Relaxed structures: amorphous Ge18Si18Te64

A learned potential made each cell by melting and quenching, and DFT then relaxed it at 0 K.

A cell of the glass, with its volume free (Ge18Si18Te64), relaxed in r2SCAN+rVV10:
100
Lattice="15.1074 0 0 0 15.1074 0 0 0 15.1074" pbc="T T T"
Te 7.95 5.575 0.205
Ge 5.374 6.074 0.247
Te 2.728 9.485 0.63
Si 7.799 14.52 0.746
Te 4.216 3.996 1.168
Te 11.595 11.608 1.219
Te 13.886 7.865 1.298
Te 14.707 3.314 1.466
Te 7.341 1.733 1.818
Ge 4.422 7.806 1.821
Te 2.943 0.961 1.968
Te 10.991 4.241 2.043
Te 0.216 13.136 2.128
Te 11.604 0.655 2.46
Te 6.318 9.473 2.523
Ge 12.449 9.6 2.648
Te 7.967 12.871 2.664
Ge 12.751 13.42 2.8
Te 3.756 12.254 3.005
Ge 5.271 0.832 3.184
Si 13.175 3.944 3.308
Te 10.174 8.209 3.294
Si 2.152 14.181 3.438
Te 7.508 5.386 3.719
Te 3.151 6.475 3.683
Si 5.777 13.605 3.687
Ge 10.173 5.597 4.38
Te 13.712 6.156 4.47
Ge 13.341 10.507 4.844
Ge 6.532 9.129 5.131
Te 0.801 10.821 5.052
Te 5.002 2.315 5.336
Te 12.242 12.835 5.264
Te 12.954 2.495 5.39
Ge 6.967 6.742 5.843
Si 10.045 8.794 5.8
Te 1.889 14.624 5.947
Te 8.437 10.707 6.035
Ge 3.373 7.684 6.057
Te 6.027 13.476 6.181
Te 1.52 4.099 6.292
Si 14.14 4.531 6.34
Te 4.409 10.047 6.257
Si 4.302 0.193 6.522
Te 12.367 8.994 6.731
Te 8.476 1.621 6.99
Te 9.223 6.854 7.211
Te 4.964 5.98 7.335
Te 1.222 7.872 7.595
Si 0.924 10.385 7.564
Te 9.706 14.371 7.636
Te 0.961 2.121 8.16
Te 13.412 5.389 8.616
Te 2.692 11.826 8.769
Te 14.037 11.132 8.963
Te 4.654 0.273 9.058
Ge 7.003 1.711 9.144
Te 11.568 2.337 9.428
Ge 3.832 3.082 9.719
Ge 0.267 4.091 9.775
Te 6.423 4.13 9.767
Te 6.577 8.291 9.839
Si 10.322 0.173 9.895
Te 2.371 5.66 10.215
Te 10.913 9.504 10.231
Te 7.258 12.184 10.161
Si 0.724 12.318 10.293
Ge 8.387 9.924 10.522
Te 0.476 14.84 10.651
Ge 5.169 10.449 10.857
Te 11.577 13.391 11.062
Te 8.217 0.686 11.211
Te 9.913 5.615 11.437
Te 2.114 9.058 11.612
Si 12.617 2.074 11.665
Si 13.359 14.982 11.882
Si 10.946 7.696 12.044
Te 14.673 3.382 12.156
Te 13.411 7.186 12.284
Te 3.442 2.441 12.4
Si 1.268 11.337 12.355
Si 3.09 4.919 12.559
Te 5.027 6.482 12.766
Te 8.514 10.66 13.192
Te 2.964 12.97 13.218
Te 7.473 3.567 13.522
Te 5.944 9.703 13.557
Te 11.223 2.768 13.745
Te 14.242 11.209 13.767
Si 1.537 8.185 13.907
Si 14.372 8.722 14.041
Te 6.189 14.028 14.039
Te 1.447 5.718 14.345
Te 10.273 8.815 14.296
Te 9.797 14.207 14.291
Te 14.012 14.829 14.313
Ge 5.515 2.133 14.744
Si 11.74 0.57 15.037
Ge 4.705 11.852 14.999
Ge 12.91 4.793 15.1

A cell of the glass, with its volume free (Ge18Si18Te64), relaxed in r2SCAN+rVV10:
100
Lattice="14.9751 0 0 0 14.9751 0 0 0 14.9751" pbc="T T T"
Te 3.321 4.22 0.253
Te 1.13 10.715 0.345
Te 3.818 8.318 0.403
Te 5.793 1.354 0.475
Te 8.818 11.44 0.573
Ge 2.15 6.37 1.307
Te 9.942 7.538 1.439
Ge 2.151 12.964 1.526
Te 12.982 7.748 1.57
Te 9.622 1.826 1.809
Te 13.004 1.591 1.936
Te 14.868 3.662 1.899
Te 7.166 6.928 2.079
Ge 13.68 10.363 2.181
Ge 5.772 9.396 2.604
Te 6.804 13.784 2.697
Te 10.697 14.197 2.752
Te 6.124 3.34 3.216
Ge 7.641 1.199 3.336
Te 0.047 13.477 3.276
Te 3.721 0.416 3.721
Te 10.766 4.861 3.653
Te 3.877 11.894 3.72
Te 11.472 11.442 3.881
Si 11.852 2.635 3.992
Ge 13.131 6.166 4.043
Te 0.567 9.354 4.007
Ge 0.524 2.835 4.269
Te 8.023 10.014 4.331
Ge 1.286 0.441 4.558
Si 4.176 2.681 4.715
Te 2.459 4.517 4.738
Te 4.574 8.158 4.734
Si 10.813 0.675 4.848
Ge 7.877 12.73 4.986
Ge 1.496 11.665 5.202
Te 11.811 8.083 5.52
Te 8.514 1.181 5.814
Te 13.512 3.274 5.87
Si 6.1 9.697 5.937
Si 14.029 9.01 6.101
Te 5.348 12.185 6.131
Te 7.2 5.36 6.217
Ge 11.757 12.099 6.378
Te 12.223 14.652 6.701
Te 1.295 14.52 7.041
Te 4.86 2.366 7.154
Te 14 11.188 7.396
Te 0.023 7.106 7.46
Te 2.568 10.421 7.64
Te 9.682 10.918 7.602
Te 3.665 6.157 7.955
Si 6.148 6.638 8.091
Ge 2.611 1.467 8.235
Ge 8.159 3.7 8.187
Te 10.39 5.23 8.237
Te 6.745 9.069 8.295
Si 2.121 8.151 8.438
Te 8.129 14.527 8.924
Te 1.029 3.401 9.114
Si 9.42 12.446 9.588
Te 4.223 12.953 9.942
Si 3.737 0.429 10.116
Te 7.255 5.591 10.152
Te 11.961 1.994 10.445
Si 11.307 4.451 10.418
Te 11.771 12.842 10.475
Te 5.759 1.912 10.634
Te 0.137 14.682 10.605
Te 13.422 5.797 10.692
Si 14.462 2.173 10.78
Si 1.953 8.496 10.77
Te 14.941 10.028 11.146
Te 7.831 11.516 11.415
Ge 7.084 14.515 11.374
Te 4.64 5.598 11.459
Te 4.198 9.386 11.505
Te 1.743 6.278 11.986
Ge 3.46 11.757 12.167
Te 9.881 5.315 12.382
Te 3.45 1.217 12.521
Si 11.385 11.897 12.775
Ge 1.09 11.581 12.864
Te 11.406 9.362 12.964
Te 9.066 0.056 13.137
Te 0.157 2.938 13.114
Si 13.698 5.028 13.097
Ge 14.939 13.75 13.058
Te 7.443 8.281 13.165
Si 9.223 12.55 13.307
Ge 5.526 14.63 13.426
Si 5.278 5.06 13.896
Te 7.164 3.345 14.039
Te 11.601 4.244 14.249
Te 0.022 7.002 14.225
Te 4.884 12.273 14.309
Te 12.741 13.325 14.391
Si 9.396 9.181 14.547
Te 1.461 0.063 14.758
Si 5.973 7.077 14.843

A cell of the glass, with its volume free (Ge18Si18Te64), relaxed in r2SCAN+rVV10:
100
Lattice="15.1899 0 0 0 15.1899 0 0 0 15.1899" pbc="T T T"
Si 0.322 7.574 0.066
Te 11.001 13.33 0.35
Te 4.599 3.398 0.407
Te 3.687 15.161 0.476
Te 2.381 12.732 0.629
Te 7.748 0.871 0.786
Te 13.174 10.82 0.853
Ge 0.524 3.857 1.164
Te 0.63 9.831 1.161
Te 11.967 2.644 1.426
Si 9.032 14.085 1.722
Te 14.502 6.114 1.837
Te 6.941 12.595 1.862
Si 5.783 14.874 1.917
Te 14.022 13.647 2.533
Ge 12.235 8.509 2.627
Te 7.348 7.387 2.701
Si 3.921 2.952 2.832
Te 9.968 10.124 3.013
Te 1.425 2.522 3.183
Te 7.86 3.605 3.239
Te 10.838 6.19 3.684
Si 5.036 1.027 3.75
Ge 4.898 9.62 3.881
Te 9.977 14.829 3.93
Te 4.065 5.063 4.21
Si 6.547 5.517 4.173
Ge 12.104 13.345 4.232
Te 1.165 14.175 4.203
Te 4.845 12.367 4.304
Te 2.096 9.395 4.596
Ge 9.028 8.022 4.741
Si 11.505 11.063 4.802
Te 13.358 9.442 4.983
Te 6.949 1.831 5.156
Ge 2.42 12.034 5.182
Te 3.474 0.348 5.588
Te 14.617 4.989 5.86
Ge 12.034 5.48 5.864
Te 10.629 3.312 6.269
Te 6.106 9.989 6.264
Te 7.437 5.662 6.532
Te 12.897 14.432 6.494
Te 10.033 11.328 6.834
Ge 2.39 9.198 7.229
Ge 6.244 7.749 7.556
Te 11.381 7.135 7.754
Te 2.263 11.744 7.821
Si 0.272 6.074 7.981
Si 11.764 12.756 7.973
Te 2.654 5.236 8.056
Te 0.124 8.542 8.295
Ge 3.895 7.532 8.363
Te 8.98 0.405 8.518
Te 11.81 2.956 8.718
Te 1.169 14.745 8.716
Te 5.047 2.108 8.779
Te 5.178 13.24 8.848
Te 13.646 11.573 9.163
Ge 3.615 0.052 9.476
Si 11.912 5.402 9.48
Te 7.868 8.123 9.576
Si 10.42 13.755 9.613
Te 0.247 1.889 9.879
Si 7.202 14.289 9.905
Te 7.873 3.969 10.036
Te 14.378 5.396 10.169
Te 8.518 12.139 10.151
Ge 9.464 1.9 10.905
Te 3.7 8.101 10.925
Ge 5.595 2.611 11.367
Te 10.89 6.411 11.604
Ge 6.225 8.306 11.561
Ge 13.118 12.337 11.569
Te 11.777 14.623 11.554
Te 1.871 10.818 12.025
Te 3.412 0.217 12.102
Te 7.295 0.451 12.068
Si 8.694 5.199 12.089
Si 1.267 1.608 12.206
Te 1.957 4.027 12.43
Te 11.24 10.553 12.421
Te 5.575 12.55 12.895
Te 14.245 7.99 13.09
Te 0.01 12.645 13.099
Te 13.247 4.128 13.228
Te 6.852 6.42 13.268
Ge 6.46 10.131 13.273
Ge 9.428 12.303 13.581
Te 9.161 3.531 13.906
Si 3.507 11.477 13.898
Te 15.113 0.632 14.196
Si 12.346 9.104 14.284
Te 2.685 6.844 14.82
Te 8.536 10.048 14.844
Si 2.358 4.353 14.886
Ge 11.358 4.682 14.94
Si 14.012 2.721 15.145
Te 10.531 7.412 15.073
Te 4.689 9.595 15.097

A cell of the glass, with its volume free (Ge18Si18Te64), relaxed in r2SCAN+rVV10:
100
Lattice="15.0765 0 0 0 15.0765 0 0 0 15.0765" pbc="T T T"
Si 12.616 7.937 0.253
Te 3.375 4.637 0.394
Te 9.515 10.934 0.471
Te 11.257 5.852 0.745
Te 2.276 0.892 0.831
Te 3.464 8.727 0.758
Te 7.439 14.023 1.358
Te 14.52 4.233 1.565
Si 1.773 3.205 1.745
Te 10.764 2.023 1.759
Te 7.343 3.975 1.887
Si 2.873 6.564 1.93
Te 1.351 11.796 1.893
Si 7.712 6.462 2.115
Te 14.208 8.73 2.067
Ge 3.777 12.754 2.159
Te 14.243 0.515 2.312
Ge 0.434 6.495 2.488
Si 9.96 6.584 2.816
Te 6.852 10.23 2.909
Te 5.146 1.682 3.11
Te 11.103 13.339 3.075
Ge 3.259 14.942 3.067
Si 11.994 0.583 3.435
Si 0.1 13.463 3.376
Ge 9.196 3.087 3.507
Ge 6.187 7.737 3.495
Te 10.832 8.737 3.708
Ge 4.936 11.647 4.028
Te 4.145 6.179 4.093
Te 2.44 3.287 4.181
Te 13.236 12.224 4.478
Te 10.217 5.076 4.821
Te 8.433 1.053 4.97
Te 14.528 6.42 5.003
Te 1.801 14.159 5.105
Te 3.476 9.863 5.195
Ge 8.65 11.825 5.183
Ge 0.254 3.897 5.5
Ge 9.092 9.375 5.615
Te 6.081 2.261 5.672
Te 11.791 1.422 5.862
Te 5.521 13.412 5.868
Te 7.174 7.47 5.952
Te 0.25 10.024 6.245
Te 14.452 1.574 6.547
Ge 1.498 7.49 6.684
Ge 5.446 9.421 6.853
Te 10.397 12.861 6.911
Te 12.665 9.386 6.989
Ge 6.893 11.473 6.954
Te 2.039 4.565 7.367
Te 12.963 4.148 8.246
Te 2.711 1.093 8.288
Te 9.784 8.969 8.261
Te 14.562 13.652 8.373
Te 4.09 8.213 8.744
Te 8.557 2.972 8.83
Ge 0.492 11.122 8.811
Te 3.071 12.037 8.788
Si 9.823 11.452 8.866
Ge 0.24 4.821 9.224
Si 12.892 8.12 9.157
Te 7.533 0.443 9.304
Te 0.33 7.501 9.34
Si 1.762 14.073 9.307
Te 4.737 4.118 9.474
Te 7.328 11.849 9.488
Te 11.451 0.179 9.767
Te 11.769 5.991 9.926
Si 3.099 2.405 10.421
Te 7.824 6.393 10.362
Si 7.021 3.985 10.544
Te 11.707 11.92 10.525
Ge 13.605 1.664 10.688
Ge 5.574 7.652 10.861
Si 12.391 9.525 10.969
Te 1.11 3.698 11.418
Si 8.235 0.714 11.729
Ge 1.686 14.426 11.706
Te 1.679 10.03 11.831
Si 10.582 0.885 11.966
Te 3.819 0.878 12.253
Te 10.491 8.569 12.342
Te 11.851 2.991 12.406
Te 4.128 6.196 12.479
Ge 14.269 9.535 12.519
Te 5.814 9.719 12.459
Te 7.566 13.449 12.514
Te 14.579 0.143 12.768
Te 7.127 2.79 12.776
Te 2.163 12.323 13.268
Te 14.211 7.103 13.548
Si 5.159 7.894 14.107
Te 13.376 11.393 14.098
Te 11.136 14.547 14.085
Si 11.45 9.79 14.367
Si 9.054 13.253 14.564
Te 7.555 7.337 14.829
Te 5.183 12.963 15.024

A cell of the glass, with its volume free (Ge18Si18Te64), relaxed in r2SCAN+rVV10:
100
Lattice="15.1248 0 0 0 15.1248 0 0 0 15.1248" pbc="T T T"
Te 0.588 2.135 0.113
Si 10.44 4.094 0.083
Ge 13.537 11.732 0.307
Ge 3.755 11.314 0.552
Te 13.846 0.056 0.922
Te 4.936 6.86 0.854
Ge 8.503 12.533 0.853
Te 10.06 1.965 1.33
Te 9.616 6.057 1.545
Te 1.084 5.518 1.569
Ge 3.653 9 1.669
Te 4.651 1.192 2.103
Te 1.076 8.243 2.067
Te 6.181 12.414 2.181
Te 10.288 13.456 2.49
Te 2.286 13.464 2.607
Te 13.009 4.036 2.993
Te 13.991 11.148 3.03
Te 8.548 9.411 3.12
Ge 11.022 10.988 3.272
Ge 14.242 0.306 3.502
Si 10.951 5.405 3.586
Si 2.924 0.453 3.795
Te 6.166 2.705 3.824
Si 6.397 10.534 3.858
Ge 0.082 13.244 3.952
Te 0.966 2.06 4.127
Te 4.261 9.267 4.195
Te 3.618 4.496 4.618
Te 7.209 6.455 4.915
Te 11.637 7.474 4.903
Te 12.197 0.401 5.11
Si 12.115 2.91 5.06
Te 9.819 3.927 5.334
Te 1.481 6.371 5.266
Te 8.233 14.952 5.472
Ge 9.002 8.405 5.669
Si 6.057 1.135 5.836
Te 10.956 11.711 5.913
Te 3.861 15.094 6.095
Te 6.502 11.028 6.351
Ge 8.58 12.554 6.537
Te 0.468 13.627 6.499
Te 13.724 4.01 6.711
Te 13.855 9.981 6.881
Si 4.544 4.621 6.993
Te 2.343 11.718 7.035
Te 5.526 6.957 7.073
Ge 12.02 6.02 7.431
Te 6.31 2.867 7.672
Si 1.427 6.49 7.768
Te 10.27 1.852 8.254
Si 0.819 10.204 8.319
Te 2.644 4.453 8.654
Te 8.311 5.719 8.736
Ge 12.629 2.798 8.814
Te 2.612 8.477 8.833
Te 14.228 0.782 8.938
Te 14.328 6.699 8.902
Ge 8.991 12.339 8.978
Si 12.783 10.564 9.083
Te 11.643 12.916 9.218
Te 11.018 8.809 9.61
Ge 9.677 3.828 9.884
Te 7.726 14.275 10.108
Te 3.034 1.121 10.207
Te 6.882 9.161 10.242
Si 9.109 10.294 10.333
Te 14.825 10.85 10.522
Te 3.773 12.2 10.528
Te 12.053 4.573 10.637
Si 0.601 1.365 10.854
Si 7.44 6.737 10.902
Te 5.167 6.019 11.544
Te 0.114 3.755 11.592
Si 2.791 14.225 11.693
Te 8.465 2.569 11.826
Te 11.574 12.711 12.065
Ge 7.502 12.923 12.334
Te 0.347 14.456 12.341
Ge 5.491 3.403 12.387
Si 9.392 11.442 12.354
Te 9.312 6.626 12.619
Si 5.204 12.23 12.613
Te 12.299 1.285 12.758
Te 1.586 7.379 13.011
Si 13.893 2.983 13.632
Si 8.744 4.341 13.603
Te 4.261 14.309 13.749
Te 5.117 10.036 13.795
Te 3.065 3.511 13.925
Te 8 14.521 14.339
Te 1.007 11.389 14.461
Te 12.718 5.044 14.556
Te 9.32 10.37 14.628
Ge 0.33 8.909 14.688
Te 6.604 3.925 14.814
Ge 2.831 5.903 14.799
Te 12.895 9.119 14.83
Ge 11.237 0.035 14.978

A cell of the glass, with its volume free (Ge18Si18Te64), relaxed in r2SCAN+rVV10:
100
Lattice="15.0512 0 0 0 15.0512 0 0 0 15.0512" pbc="T T T"
Te 4.045 3.907 0.145
Si 3.039 14.062 0.172
Te 0.737 15.005 0.465
Te 8.229 3.423 0.793
Te 11.478 9.34 0.816
Te 4.91 0.545 0.884
Si 9.733 11.162 1.013
Te 10.763 13.472 1.359
Ge 11.934 4.317 1.659
Te 3.261 12.032 1.702
Ge 6.048 4.168 2.007
Te 13.433 2.269 2.127
Ge 5.987 13.347 2.163
Te 3.11 6.65 2.308
Te 13.334 6.339 2.576
Te 5.902 6.849 2.609
Si 9.751 4.021 2.721
Te 13.732 12.199 2.912
Ge 11.215 7.981 3.038
Te 8.347 11.044 3.13
Te 1.439 0.369 3.3
Si 9.457 13.308 3.527
Te 7.798 0.13 3.755
Si 2.34 13.099 3.836
Te 9.135 6.232 3.868
Te 5.358 2.917 4.173
Te 4.849 10.107 4.18
Te 0.903 9.148 4.333
Te 9.858 2.188 4.525
Si 0.576 11.647 4.52
Si 13.71 2.814 4.598
Si 12.514 11.58 5.049
Ge 5.786 6.38 5.325
Ge 7.291 4.411 5.35
Te 11.751 9.167 5.351
Te 4.119 14.021 5.369
Te 0.884 3.567 5.479
Si 3.054 9.07 5.632
Te 11.908 4.254 5.687
Te 10.706 13.222 5.709
Te 13.426 0.555 5.774
Ge 1.045 0.93 6.041
Te 3.292 6.585 6.032
Si 4.929 11.762 6.118
Te 7.256 8.361 6.17
Te 14.41 12.033 6.714
Te 7.361 11.953 6.838
Te 3.255 10.626 7.647
Ge 12.667 2.471 7.694
Te 6.278 0.986 7.831
Te 14.634 6.307 7.837
Te 7.106 4.418 8.029
Ge 7.97 6.899 8.205
Te 10.538 6.821 8.298
Te 10.123 1.916 8.36
Te 1.275 0.008 8.592
Si 6.968 13.724 8.578
Te 2.77 3.803 8.663
Ge 14.75 8.697 9.094
Te 11.651 10.331 9.095
Te 2.318 7.872 9.61
Te 12.86 14.425 9.693
Si 2.762 1.58 9.796
Ge 0.534 4.882 9.83
Te 4.921 13.129 9.936
Si 4.922 0.634 9.963
Te 6.78 8.262 10.113
Si 10.578 0.272 10.19
Te 13.592 3.214 10.343
Te 8.649 13.68 10.487
Si 12.683 12.04 10.568
Te 0.214 11.705 10.662
Ge 10.933 5.791 10.753
Ge 9.707 10.497 11.126
Te 8.458 4.662 11.279
Te 4.334 5.227 11.449
Te 14.05 7.874 11.674
Ge 1.414 6.269 11.814
Te 3.01 9.469 11.823
Si 7.986 7.007 11.946
Te 6.125 1.46 12.051
Te 1.999 1.839 12.212
Te 10.249 8.03 12.361
Si 0.501 9.823 12.353
Te 10.381 1.279 12.575
Si 4.221 2.985 12.678
Te 11.463 11.894 12.717
Ge 13.562 3.365 13.028
Te 3.142 12.932 13.005
Ge 0.431 13.06 13.244
Te 12.837 0.903 13.703
Ge 4.618 6.217 13.872
Te 11.581 4.901 14.106
Te 8.149 10.921 14.145
Te 6.92 7.353 14.224
Te 0.417 4.686 14.258
Te 0.055 10.679 14.612
Ge 13.683 6.701 14.657
Te 6.802 13.357 14.667
Te 2.866 7.91 14.873
